Relaxed structures from a DFT study of an adlayer of atomic Al on Al/Co-terminated CoAl(110)

They can include metastable forms and reference structures, such as a clean host or a free molecule. Learned potentials proposed many of the starting structures, and made any amorphous part.

A slab (42 Al and 32 Co atoms), relaxed in rev-vdW-DF2 with the first 32 atoms held:
74
Lattice="9.8332 0 0 -3.2777 9.2708 0 0 0 22.5" pbc="T T F"
Al 0 0 6
Co 2.458 0 6
Al 4.917 0 6
Co 7.375 0 6
Co -0.819 2.318 6
Al 1.639 2.318 6
Co 4.097 2.318 6
Al 6.555 2.318 6
Al -1.639 4.635 6
Co 0.819 4.635 6
Al 3.278 4.635 6
Co 5.736 4.635 6
Co -2.458 6.953 6
Al 0 6.953 6
Co 2.458 6.953 6
Al 4.917 6.953 6
Co 0.819 1.159 8.007
Al 3.278 1.159 8.007
Co 5.736 1.159 8.007
Al 8.194 1.159 8.007
Al 0 3.477 8.007
Co 2.458 3.477 8.007
Al 4.917 3.477 8.007
Co 7.375 3.477 8.007
Co -0.819 5.794 8.007
Al 1.639 5.794 8.007
Co 4.097 5.794 8.007
Al 6.555 5.794 8.007
Al -1.639 8.112 8.007
Co 0.819 8.112 8.007
Al 3.278 8.112 8.007
Co 5.736 8.112 8.007
Al 4.904 0.009 10.026
Co 7.376 0.014 9.998
Al 1.651 2.309 10.026
Co 4.101 2.324 10.015
Al 6.554 2.324 10.027
Co 9.012 2.304 9.998
Co 0.832 4.641 9.998
Al 3.284 4.636 10.027
Co 5.744 4.647 10.014
Al 8.192 4.637 10.003
Co 2.446 6.947 9.998
Co 7.366 6.941 10.015
Al -0.006 6.952 10.027
Al 4.919 6.951 10.003
Co -0.824 9.265 10.015
Al 6.557 9.265 10.027
Al 0.036 3.451 11.919
Al 3.241 8.138 11.919
Al 3.277 1.158 12.021
Al 8.194 1.159 12.044
Al 4.943 3.514 12.018
Co 7.412 3.499 12.04
Co -0.828 5.752 12.04
Al 1.639 5.794 12.044
Co 4.106 5.837 12.04
Al -1.665 8.075 12.018
Co 5.699 8.09 12.04
Co 0.826 1.122 12.091
Co 5.728 1.196 12.093
Co 2.496 3.482 12.093
Al 6.555 5.794 12.127
Co 0.782 8.106 12.091
Al 6.615 2.486 14.054
Al 1.244 2.595 14.116
Al -1.147 4.289 14.114
Al 3.417 4.747 14.054
Al -0.139 6.842 14.054
Al 4.426 7.301 14.114
Al 2.032 8.991 14.116
Al 6.498 9.103 14.054
Al 2.516 0.081 14.569
Al 4.041 2.236 14.563

A slab (42 Al and 32 Co atoms), relaxed in rev-vdW-DF2 with the first 32 atoms held:
74
Lattice="9.8332 0 0 -3.2777 9.2708 0 0 0 22.5" pbc="T T F"
Al 0 0 6
Co 2.458 0 6
Al 4.917 0 6
Co 7.375 0 6
Co -0.819 2.318 6
Al 1.639 2.318 6
Co 4.097 2.318 6
Al 6.555 2.318 6
Al -1.639 4.635 6
Co 0.819 4.635 6
Al 3.278 4.635 6
Co 5.736 4.635 6
Co -2.458 6.953 6
Al 0 6.953 6
Co 2.458 6.953 6
Al 4.917 6.953 6
Co 0.819 1.159 8.007
Al 3.278 1.159 8.007
Co 5.736 1.159 8.007
Al 8.194 1.159 8.007
Al 0 3.477 8.007
Co 2.458 3.477 8.007
Al 4.917 3.477 8.007
Co 7.375 3.477 8.007
Co -0.819 5.794 8.007
Al 1.639 5.794 8.007
Co 4.097 5.794 8.007
Al 6.555 5.794 8.007
Al -1.639 8.112 8.007
Co 0.819 8.112 8.007
Al 3.278 8.112 8.007
Co 5.736 8.112 8.007
Al 4.904 0.009 10.026
Co 7.376 0.014 9.999
Al 1.651 2.309 10.026
Co 4.101 2.324 10.015
Al 6.554 2.324 10.027
Co 9.012 2.304 9.999
Co 0.832 4.641 9.999
Al 3.284 4.637 10.027
Co 5.744 4.647 10.014
Al 8.192 4.637 10.004
Co 2.446 6.947 9.999
Co 7.366 6.941 10.014
Al -0.006 6.952 10.028
Al 4.919 6.951 10.004
Co -0.824 9.265 10.015
Al 6.556 9.265 10.027
Al 0.036 3.451 11.919
Al 3.242 8.137 11.919
Al 3.278 1.159 12.021
Al 8.194 1.159 12.043
Al 4.942 3.513 12.017
Co 7.412 3.5 12.041
Co -0.829 5.752 12.041
Al 1.638 5.794 12.043
Co 4.106 5.837 12.041
Al -1.665 8.076 12.017
Co 5.699 8.089 12.041
Co 0.826 1.122 12.092
Co 5.729 1.196 12.092
Co 2.495 3.483 12.091
Al 6.555 5.794 12.126
Co 0.782 8.107 12.092
Al 6.615 2.483 14.053
Al 1.246 2.597 14.116
Al -1.145 4.286 14.118
Al 3.412 4.746 14.052
Al -0.136 6.841 14.053
Al 4.423 7.302 14.117
Al 2.032 8.993 14.116
Al 6.495 9.106 14.053
Al 2.515 0.08 14.562
Al 4.041 2.238 14.565

A slab (44 Al and 32 Co atoms), relaxed in rev-vdW-DF2 with the first 32 atoms held:
76
Lattice="9.8332 0 0 -3.2777 9.2708 0 0 0 22.5" pbc="T T F"
Al 0 0 6
Co 2.458 0 6
Al 4.917 0 6
Co 7.375 0 6
Co -0.819 2.318 6
Al 1.639 2.318 6
Co 4.097 2.318 6
Al 6.555 2.318 6
Al -1.639 4.635 6
Co 0.819 4.635 6
Al 3.278 4.635 6
Co 5.736 4.635 6
Co -2.458 6.953 6
Al 0 6.953 6
Co 2.458 6.953 6
Al 4.917 6.953 6
Co 0.819 1.159 8.007
Al 3.278 1.159 8.007
Co 5.736 1.159 8.007
Al 8.194 1.159 8.007
Al 0 3.477 8.007
Co 2.458 3.477 8.007
Al 4.917 3.477 8.007
Co 7.375 3.477 8.007
Co -0.819 5.794 8.007
Al 1.639 5.794 8.007
Co 4.097 5.794 8.007
Al 6.555 5.794 8.007
Al -1.639 8.112 8.007
Co 0.819 8.112 8.007
Al 3.278 8.112 8.007
Co 5.736 8.112 8.007
Co 2.454 0.003 9.998
Co -0.82 2.318 9.996
Al 1.644 2.328 10.012
Co 4.097 2.318 10.003
Al 6.55 2.308 10.013
Al -1.631 4.644 10.012
Co 0.825 4.643 10.001
Al 3.291 4.638 10.043
Co 5.74 4.633 9.998
Al 4.919 6.939 10.043
Co -2.458 6.953 10.003
Al -0.002 6.967 10.043
Co 2.458 6.953 10.001
Al 1.625 9.268 10.043
Co 4.092 9.263 10.001
Al 6.548 9.262 10.012
Al 8.186 1.147 12
Co 0.798 1.174 11.997
Al 3.268 1.16 11.997
Al 0.008 3.488 12.001
Al 4.926 3.475 11.997
Co 7.396 3.461 11.998
Al 1.647 5.806 11.96
Al 6.56 5.786 11.997
Al -1.643 8.121 11.997
Al 3.269 8.1 11.96
Co 5.729 1.168 12.086
Co 2.464 3.468 12.084
Co -0.83 5.797 12.086
Co 5.747 8.109 12.085
Co 4.129 5.771 12.166
Co 0.787 8.134 12.166
Al -0.045 0.14 14.058
Al 1.495 2.312 14.057
Al 6.707 2.319 14.059
Al 8.24 4.495 14.058
Al 2.706 4.887 14.205
Al 0.431 6.498 14.206
Al 4.487 7.408 14.206
Al 2.212 9.015 14.206
Al 5.43 4.852 14.402
Al -0.511 9.053 14.403
Al 4.101 2.315 14.455
Al -2.456 6.953 14.455

A slab (44 Al and 32 Co atoms), relaxed in rev-vdW-DF2 with the first 32 atoms held:
76
Lattice="9.8332 0 0 -3.2777 9.2708 0 0 0 22.5" pbc="T T F"
Al 0 0 6
Co 2.458 0 6
Al 4.917 0 6
Co 7.375 0 6
Co -0.819 2.318 6
Al 1.639 2.318 6
Co 4.097 2.318 6
Al 6.555 2.318 6
Al -1.639 4.635 6
Co 0.819 4.635 6
Al 3.278 4.635 6
Co 5.736 4.635 6
Co -2.458 6.953 6
Al 0 6.953 6
Co 2.458 6.953 6
Al 4.917 6.953 6
Co 0.819 1.159 8.007
Al 3.278 1.159 8.007
Co 5.736 1.159 8.007
Al 8.194 1.159 8.007
Al 0 3.477 8.007
Co 2.458 3.477 8.007
Al 4.917 3.477 8.007
Co 7.375 3.477 8.007
Co -0.819 5.794 8.007
Al 1.639 5.794 8.007
Co 4.097 5.794 8.007
Al 6.555 5.794 8.007
Al -1.639 8.112 8.007
Co 0.819 8.112 8.007
Al 3.278 8.112 8.007
Co 5.736 8.112 8.007
Al 0.012 0.007 10.028
Co 7.376 0.002 9.996
Co -0.814 2.324 9.999
Co 4.1 2.315 9.999
Al 6.559 2.331 10.028
Co 0.815 4.628 9.999
Al 3.275 4.622 10.027
Co 5.734 4.638 9.999
Al -0.011 6.945 10.028
Co 2.457 6.951 9.997
Al 4.914 6.955 10.014
Co 7.371 6.955 9.999
Co -0.816 9.269 9.999
Al 1.642 9.269 10.014
Al 1.648 2.311 10.052
Al 8.186 4.641 10.052
Al 3.282 1.156 11.994
Co 5.742 1.153 12.037
Al 8.204 1.173 11.955
Al 0.001 3.476 11.963
Al 4.917 3.476 11.992
Al 1.629 5.78 11.956
Co 4.092 5.8 12.035
Al 6.552 5.797 11.994
Al -1.638 8.111 11.992
Co 0.827 8.108 12.035
Al 3.278 8.112 12.022
Co 5.729 8.116 12.037
Co 0.841 1.132 12.142
Co 2.49 3.466 12.139
Co 7.344 3.487 12.142
Co -0.84 5.819 12.14
Al 4.911 6.956 14.04
Al 1.645 9.265 14.04
Al 9.338 0.19 14.157
Al 6.895 1.916 14.156
Al 1.134 2.68 14.214
Al -1.124 4.275 14.216
Al 2.941 5.032 14.153
Al 0.487 6.769 14.153
Al 2.228 0.133 14.411
Al 3.901 2.485 14.412
Al 5.94 4.464 14.411
Al -2.232 6.819 14.411

A slab (44 Al and 32 Co atoms), relaxed in rev-vdW-DF2 with the first 32 atoms held:
76
Lattice="9.8332 0 0 -3.2777 9.2708 0 0 0 22.5" pbc="T T F"
Al 0 0 6
Co 2.458 0 6
Al 4.917 0 6
Co 7.375 0 6
Co -0.819 2.318 6
Al 1.639 2.318 6
Co 4.097 2.318 6
Al 6.555 2.318 6
Al -1.639 4.635 6
Co 0.819 4.635 6
Al 3.278 4.635 6
Co 5.736 4.635 6
Co -2.458 6.953 6
Al 0 6.953 6
Co 2.458 6.953 6
Al 4.917 6.953 6
Co 0.819 1.159 8.007
Al 3.278 1.159 8.007
Co 5.736 1.159 8.007
Al 8.194 1.159 8.007
Al 0 3.477 8.007
Co 2.458 3.477 8.007
Al 4.917 3.477 8.007
Co 7.375 3.477 8.007
Co -0.819 5.794 8.007
Al 1.639 5.794 8.007
Co 4.097 5.794 8.007
Al 6.555 5.794 8.007
Al -1.639 8.112 8.007
Co 0.819 8.112 8.007
Al 3.278 8.112 8.007
Co 5.736 8.112 8.007
Co 2.459 0 10.003
Al 4.915 0.014 10.044
Co 7.375 0 10.001
Al 1.631 2.309 10.012
Co 4.093 2.321 9.998
Al 6.542 2.315 10.044
Co 9.008 2.31 10.001
Co 0.819 4.636 9.996
Al 3.283 4.646 10.012
Co 5.736 4.635 10.003
Al 8.189 4.625 10.013
Co -2.455 6.95 9.998
Al 0.008 6.962 10.013
Co 2.463 6.961 10.001
Al 4.93 6.955 10.043
Al 6.558 9.257 10.043
Al 8.186 1.148 11.96
Al 3.274 1.168 11.997
Al -0.009 3.465 12
Co 2.436 3.492 11.997
Al 4.907 3.477 11.997
Co -0.797 5.779 11.998
Al 1.647 5.806 12
Al 6.565 5.793 11.997
Al -1.635 8.103 11.997
Al 3.285 8.123 11.96
Co 0.831 1.156 12.084
Co 7.368 3.486 12.085
Co 4.104 5.785 12.084
Co 0.808 8.115 12.085
Co 5.704 1.181 12.167
Co 5.768 8.09 12.165
Al 1.592 2.457 14.057
Al -1.49 4.636 14.059
Al 3.131 4.633 14.057
Al 0.048 6.812 14.059
Al 9.404 0.454 14.205
Al 7.13 2.063 14.207
Al 4.346 7.206 14.205
Al 2.07 8.814 14.207
Al 4.404 2.101 14.402
Al 7.072 7.168 14.403
Al 2.459 -0.001 14.455
Al 5.737 4.635 14.455

A slab (44 Al and 32 Co atoms), relaxed in rev-vdW-DF2 with the first 32 atoms held:
76
Lattice="9.8332 0 0 -3.2777 9.2708 0 0 0 22.5" pbc="T T F"
Al 0 0 6
Co 2.458 0 6
Al 4.917 0 6
Co 7.375 0 6
Co -0.819 2.318 6
Al 1.639 2.318 6
Co 4.097 2.318 6
Al 6.555 2.318 6
Al -1.639 4.635 6
Co 0.819 4.635 6
Al 3.278 4.635 6
Co 5.736 4.635 6
Co -2.458 6.953 6
Al 0 6.953 6
Co 2.458 6.953 6
Al 4.917 6.953 6
Co 0.819 1.159 8.007
Al 3.278 1.159 8.007
Co 5.736 1.159 8.007
Al 8.194 1.159 8.007
Al 0 3.477 8.007
Co 2.458 3.477 8.007
Al 4.917 3.477 8.007
Co 7.375 3.477 8.007
Co -0.819 5.794 8.007
Al 1.639 5.794 8.007
Co 4.097 5.794 8.007
Al 6.555 5.794 8.007
Al -1.639 8.112 8.007
Co 0.819 8.112 8.007
Al 3.278 8.112 8.007
Co 5.736 8.112 8.007
Al 0.014 0 10.028
Al 4.923 0 10.021
Co -0.819 2.318 9.981
Al 1.642 2.304 10.025
Co 4.097 2.318 10.008
Al 6.552 2.331 10.025
Co 0.82 4.637 9.999
Al 3.271 4.635 10.022
Co 5.732 4.644 10.008
Al 8.18 4.635 10.028
Al -0.003 6.948 10.017
Co -2.458 6.953 10.008
Co 2.458 6.953 10.009
Al 4.919 6.959 10.017
Co -0.815 9.262 10.008
Co 4.096 9.269 9.999
Al 8.202 1.178 11.934
Al -0.008 3.458 11.934
Al 3.275 1.148 12.01
Al 4.919 3.487 12.01
Co -0.815 5.79 12.048
Al 1.625 5.792 12.05
Co 4.097 5.807 12.018
Co 0.82 8.099 12.018
Al 3.291 8.114 12.05
Co 5.731 8.116 12.048
Co 0.854 1.135 12.106
Co 5.731 1.171 12.058
Co 2.463 3.464 12.059
Co 7.341 3.5 12.105
Al 6.58 5.81 12.051
Al -1.663 8.096 12.051
Al 3.21 4.696 14.018
Al 1.706 9.21 14.019
Al 9.35 0.257 14.118
Al -1.156 4.378 14.118
Al 5.022 6.949 14.081
Al -0.106 6.957 14.08
Al 7.001 1.937 14.152
Al 1.193 2.699 14.152
Al 2.209 0.203 14.507
Al 4.097 2.318 14.506
Al 5.985 4.433 14.507
Al 2.457 6.952 14.961

A slab (46 Al and 32 Co atoms), relaxed in rev-vdW-DF2 with the first 32 atoms held:
78
Lattice="9.8332 0 0 -3.2777 9.2708 0 0 0 22.5" pbc="T T F"
Al 0 0 6
Co 2.458 0 6
Al 4.917 0 6
Co 7.375 0 6
Co -0.819 2.318 6
Al 1.639 2.318 6
Co 4.097 2.318 6
Al 6.555 2.318 6
Al -1.639 4.635 6
Co 0.819 4.635 6
Al 3.278 4.635 6
Co 5.736 4.635 6
Co -2.458 6.953 6
Al 0 6.953 6
Co 2.458 6.953 6
Al 4.917 6.953 6
Co 0.819 1.159 8.007
Al 3.278 1.159 8.007
Co 5.736 1.159 8.007
Al 8.194 1.159 8.007
Al 0 3.477 8.007
Co 2.458 3.477 8.007
Al 4.917 3.477 8.007
Co 7.375 3.477 8.007
Co -0.819 5.794 8.007
Al 1.639 5.794 8.007
Co 4.097 5.794 8.007
Al 6.555 5.794 8.007
Al -1.639 8.112 8.007
Co 0.819 8.112 8.007
Al 3.278 8.112 8.007
Co 5.736 8.112 8.007
Al 9.83 0.001 10.018
Al 1.63 2.311 10.011
Co 4.098 2.317 10
Al 6.544 2.301 10.013
Co 9.01 2.314 9.998
Co 0.819 4.636 9.999
Al 3.286 4.642 10.011
Co 5.738 4.639 9.999
Al -1.629 4.652 10.012
Co -2.454 6.955 10.007
Co 2.455 6.958 10.005
Al 4.919 6.953 10.018
Co -0.815 9.266 10.004
Co 4.093 9.269 10.008
Al 0.004 6.957 10.052
Al 1.635 9.266 10.053
Co 7.375 3.477 11.949
Al 8.202 1.142 12.026
Al 3.293 1.165 11.965
Al -0.01 3.461 12.014
Co 2.457 3.476 12.005
Al 4.926 3.492 12.015
Al 1.623 5.787 11.966
Al 6.548 5.812 12.025
Al -1.624 8.11 11.977
Al 3.263 8.115 11.979
Co 0.796 1.157 12.072
Co 5.744 1.177 12.137
Co -0.827 5.775 12.131
Co 4.12 5.798 12.072
Co 5.737 8.113 12.055
Co 0.82 8.11 12.213
Al 1.758 2.254 14
Al 6.725 2.421 13.985
Al 8.028 4.539 13.986
Al 3.166 4.692 13.999
Al 4.703 7.193 14.105
Al -3.051 9.03 14.108
Al 6.014 0.052 14.418
Al -1.069 6.904 14.406
Al 1.686 7.044 14.39
Al -0.017 9.179 14.385
Al 4.29 2.295 14.692
Al 0.635 4.658 14.683
Al -0.676 2.125 14.934
Al 5.597 4.828 14.937

A slab (46 Al and 32 Co atoms), relaxed in rev-vdW-DF2 with the first 32 atoms held:
78
Lattice="9.8332 0 0 -3.2777 9.2708 0 0 0 22.5" pbc="T T F"
Al 0 0 6
Co 2.458 0 6
Al 4.917 0 6
Co 7.375 0 6
Co -0.819 2.318 6
Al 1.639 2.318 6
Co 4.097 2.318 6
Al 6.555 2.318 6
Al -1.639 4.635 6
Co 0.819 4.635 6
Al 3.278 4.635 6
Co 5.736 4.635 6
Co -2.458 6.953 6
Al 0 6.953 6
Co 2.458 6.953 6
Al 4.917 6.953 6
Co 0.819 1.159 8.007
Al 3.278 1.159 8.007
Co 5.736 1.159 8.007
Al 8.194 1.159 8.007
Al 0 3.477 8.007
Co 2.458 3.477 8.007
Al 4.917 3.477 8.007
Co 7.375 3.477 8.007
Co -0.819 5.794 8.007
Al 1.639 5.794 8.007
Co 4.097 5.794 8.007
Al 6.555 5.794 8.007
Al -1.639 8.112 8.007
Co 0.819 8.112 8.007
Al 3.278 8.112 8.007
Co 5.736 8.112 8.007
Al 0 0 10.016
Al 4.917 0 10.022
Co 7.377 0.004 10.008
Co -0.819 2.318 10.003
Al 1.641 2.316 10.015
Co 4.097 2.318 10.01
Al 6.554 2.319 10.015
Al -1.639 4.636 10.016
Co 0.817 4.632 10.008
Al 3.278 4.636 10.022
Co 5.739 4.639 10.008
Co -2.458 6.953 10.004
Al 0.002 6.952 10.015
Co 2.458 6.953 10.01
Al 4.915 6.955 10.015
Co -0.822 9.267 10.008
Al 3.261 1.135 12.011
Al 8.206 1.159 12.004
Al -0.011 3.477 12.004
Al 4.933 3.5 12.011
Al 1.622 5.771 12.011
Al 6.567 5.794 12.005
Al -1.65 8.112 12.005
Al 3.295 8.136 12.011
Co 0.817 1.165 12.065
Co 5.715 1.192 12.057
Co 2.479 3.444 12.057
Co 7.377 3.471 12.065
Co -0.822 5.8 12.065
Co 4.076 5.827 12.057
Co 0.84 8.079 12.057
Co 5.738 8.106 12.065
Al 0 0 14.02
Al 4.917 0 13.988
Al -1.639 4.636 14.02
Al 3.278 4.635 13.988
Al 6.764 2.213 14.061
Al 1.429 2.423 14.062
Al 5.126 6.848 14.062
Al -0.21 7.058 14.062
Al 4.097 2.318 14.659
Al 2.458 6.953 14.657
Al 2.411 0.145 15.036
Al 5.784 4.49 15.036
Al 0.772 4.781 15.035
Al 4.145 9.126 15.035

A slab (46 Al and 32 Co atoms), relaxed in rev-vdW-DF2 with the first 32 atoms held:
78
Lattice="9.8332 0 0 -3.2777 9.2708 0 0 0 22.5" pbc="T T F"
Al 0 0 6
Co 2.458 0 6
Al 4.917 0 6
Co 7.375 0 6
Co -0.819 2.318 6
Al 1.639 2.318 6
Co 4.097 2.318 6
Al 6.555 2.318 6
Al -1.639 4.635 6
Co 0.819 4.635 6
Al 3.278 4.635 6
Co 5.736 4.635 6
Co -2.458 6.953 6
Al 0 6.953 6
Co 2.458 6.953 6
Al 4.917 6.953 6
Co 0.819 1.159 8.007
Al 3.278 1.159 8.007
Co 5.736 1.159 8.007
Al 8.194 1.159 8.007
Al 0 3.477 8.007
Co 2.458 3.477 8.007
Al 4.917 3.477 8.007
Co 7.375 3.477 8.007
Co -0.819 5.794 8.007
Al 1.639 5.794 8.007
Co 4.097 5.794 8.007
Al 6.555 5.794 8.007
Al -1.639 8.112 8.007
Co 0.819 8.112 8.007
Al 3.278 8.112 8.007
Co 5.736 8.112 8.007
Al 0 0 10.014
Al 4.916 0 10.017
Co 7.374 0 10.007
Al 1.633 2.31 10.01
Co 4.098 2.317 10.009
Al 6.556 2.318 10.017
Co 9.012 2.317 10.01
Al -1.639 4.635 10.017
Co 0.819 4.636 10.009
Al 3.283 4.643 10.01
Co 5.737 4.637 10.01
Co -2.458 6.953 10.008
Al 0 6.953 10.017
Co 2.459 6.955 10.01
Al 4.917 6.953 10.014
Co -0.82 9.269 10.01
Al 3.284 1.149 12.022
Al 8.201 1.147 12.014
Al -0.011 3.479 12.023
Co 2.458 3.476 11.988
Al 4.928 3.474 12.023
Al 1.633 5.804 12.022
Al 6.55 5.806 12.015
Al -1.651 8.113 12.014
Al 3.291 8.11 12.013
Co 0.814 1.15 12.068
Co 5.741 1.156 12.062
Co 7.375 3.477 12.053
Co -0.824 5.797 12.062
Co 4.104 5.803 12.068
Co 0.819 8.112 12.053
Co 5.736 8.112 12.051
Al 6.649 2.21 14.034
Al 1.673 2.367 13.968
Al 3.243 4.587 13.968
Al 8.102 4.741 14.035
Al -0.13 7.005 14.034
Al 1.771 9.218 14.033
Al 4.965 7.021 14.079
Al 6.508 9.203 14.079
Al 2.462 0.051 14.909
Al -0.772 2.336 14.911
Al 4.173 2.265 14.911
Al 5.689 4.615 14.91
Al 0.745 4.687 14.914
Al 2.457 6.902 14.911

A slab (48 Al and 32 Co atoms), relaxed in rev-vdW-DF2 with the first 32 atoms held:
80
Lattice="9.8332 0 0 -3.2777 9.2708 0 0 0 22.5" pbc="T T F"
Al 0 0 6
Co 2.458 0 6
Al 4.917 0 6
Co 7.375 0 6
Co -0.819 2.318 6
Al 1.639 2.318 6
Co 4.097 2.318 6
Al 6.555 2.318 6
Al -1.639 4.635 6
Co 0.819 4.635 6
Al 3.278 4.635 6
Co 5.736 4.635 6
Co -2.458 6.953 6
Al 0 6.953 6
Co 2.458 6.953 6
Al 4.917 6.953 6
Co 0.819 1.159 8.007
Al 3.278 1.159 8.007
Co 5.736 1.159 8.007
Al 8.194 1.159 8.007
Al 0 3.477 8.007
Co 2.458 3.477 8.007
Al 4.917 3.477 8.007
Co 7.375 3.477 8.007
Co -0.819 5.794 8.007
Al 1.639 5.794 8.007
Co 4.097 5.794 8.007
Al 6.555 5.794 8.007
Al -1.639 8.112 8.007
Co 0.819 8.112 8.007
Al 3.278 8.112 8.007
Co 5.736 8.112 8.007
Al 0 0 10.032
Co 2.458 0 10.007
Al 4.916 0 10.032
Co 7.375 0 9.988
Co -0.819 2.318 9.988
Al 1.639 2.318 10.032
Co 4.097 2.318 10.007
Al 6.555 2.318 10.032
Al -1.639 4.636 10.032
Co 0.819 4.635 9.988
Al 3.278 4.635 10.032
Co 5.736 4.636 10.007
Co -2.458 6.953 10.007
Al 0 6.953 10.032
Co 2.458 6.953 9.988
Al 4.917 6.953 10.032
Al 3.278 1.159 11.983
Al 8.194 1.159 11.96
Al 0 3.477 11.96
Al 4.917 3.476 11.983
Al 1.639 5.794 11.96
Al 6.556 5.794 11.983
Al -1.639 8.112 11.983
Al 3.278 8.112 11.96
Co 5.764 1.139 12.108
Co 0.791 1.179 12.109
Co 2.43 3.497 12.108
Co 7.403 3.457 12.108
Co -0.791 5.774 12.108
Co 4.069 5.815 12.108
Co 0.848 8.092 12.108
Co 5.707 8.132 12.109
Al 4.62 0.209 14.133
Al 1.936 2.108 14.134
Al 6.26 2.527 14.133
Al 3.575 4.425 14.133
Al 7.898 4.845 14.134
Al 5.214 6.743 14.133
Al -0.296 7.162 14.133
Al -2.981 9.061 14.134
Al 7.376 -0.001 14.413
Al -0.819 2.317 14.413
Al 0.82 4.635 14.413
Al 2.459 6.953 14.413
Al 2.459 0 15.963
Al 4.098 2.318 15.963
Al 5.736 4.635 15.963
Al -2.458 6.953 15.963

A slab (32 Al and 32 Co atoms), relaxed in rev-vdW-DF2 with the first 32 atoms held:
64
Lattice="9.8332 0 0 -3.2777 9.2708 0 0 0 22.5" pbc="T T F"
Al 0 0 6
Co 2.458 0 6
Al 4.917 0 6
Co 7.375 0 6
Co -0.819 2.318 6
Al 1.639 2.318 6
Co 4.097 2.318 6
Al 6.555 2.318 6
Al -1.639 4.635 6
Co 0.819 4.635 6
Al 3.278 4.635 6
Co 5.736 4.635 6
Co -2.458 6.953 6
Al 0 6.953 6
Co 2.458 6.953 6
Al 4.917 6.953 6
Co 0.819 1.159 8.007
Al 3.278 1.159 8.007
Co 5.736 1.159 8.007
Al 8.194 1.159 8.007
Al 0 3.477 8.007
Co 2.458 3.477 8.007
Al 4.917 3.477 8.007
Co 7.375 3.477 8.007
Co -0.819 5.794 8.007
Al 1.639 5.794 8.007
Co 4.097 5.794 8.007
Al 6.555 5.794 8.007
Al -1.639 8.112 8.007
Co 0.819 8.112 8.007
Al 3.278 8.112 8.007
Co 5.736 8.112 8.007
Al 0 0 10.017
Co 2.459 0 9.998
Al 4.917 0 10.016
Co 7.374 -0.001 9.998
Co -0.82 2.318 9.998
Al 1.639 2.318 10.019
Co 4.097 2.318 9.998
Al 6.554 2.318 10.02
Al -1.639 4.635 10.017
Co 0.819 4.635 9.998
Al 3.277 4.635 10.017
Co 5.735 4.635 9.998
Co -2.459 6.952 9.998
Al 0.001 6.952 10.02
Co 2.458 6.953 9.998
Al 4.915 6.952 10.02
Co 0.818 1.156 11.938
Co 5.734 1.153 11.939
Co 2.46 3.479 11.94
Co 7.379 3.479 11.939
Co -0.824 5.791 11.939
Co 4.094 5.79 11.941
Co 0.821 8.117 11.939
Co 5.738 8.115 11.938
Al 3.275 1.161 12.141
Al 8.192 1.16 12.14
Al 0.003 3.475 12.141
Al 4.92 3.474 12.143
Al 1.635 5.797 12.143
Al 6.551 5.795 12.141
Al -1.637 8.11 12.14
Al 3.28 8.108 12.141
